Relaxed crystal structures

MnFe4Al (P-1), relaxed in r2SCAN:
{"group": "P-1", "cell": {"a": 4.83, "b": 5.781, "c": 6.417, "alpha": 102.97, "beta": 110.27, "gamma": 107.28}, "sites": [["Mn", "2i", 0.2552, 0.2202, 0.0794], ["Fe", "2i", 0.2321, 0.3651, 0.732], ["Fe", "2i", 0.2578, 0.6946, 0.085], ["Fe", "2i", 0.2654, 0.549, 0.4228], ["Fe", "2i", 0.2606, 0.0345, 0.4094], ["Al", "2i", 0.2334, 0.8705, 0.7398]]}

TcFe4Al (P-1), relaxed in r2SCAN:
{"group": "P-1", "cell": {"a": 4.808, "b": 5.886, "c": 6.397, "alpha": 104.39, "beta": 110.31, "gamma": 106.95}, "sites": [["Tc", "2i", 0.2391, 0.2139, 0.0859], ["Fe", "2i", 0.2352, 0.3675, 0.7384], ["Fe", "2i", 0.2532, 0.7, 0.0809], ["Fe", "2i", 0.2571, 0.5434, 0.417], ["Fe", "2i", 0.2691, 0.041, 0.4164], ["Al", "2i", 0.2395, 0.8747, 0.7396]]}

MnFe4In (P-1), relaxed in r2SCAN:
{"group": "P-1", "cell": {"a": 4.987, "b": 5.986, "c": 6.638, "alpha": 102.9, "beta": 110.19, "gamma": 107.4}, "sites": [["Mn", "2i", 0.2406, 0.2319, 0.0801], ["Fe", "2i", 0.235, 0.3684, 0.7346], ["Fe", "2i", 0.2557, 0.6807, 0.0935], ["Fe", "2i", 0.2799, 0.5544, 0.4245], ["Fe", "2i", 0.2679, 0.0334, 0.4064], ["In", "2i", 0.2353, 0.8694, 0.7448]]}
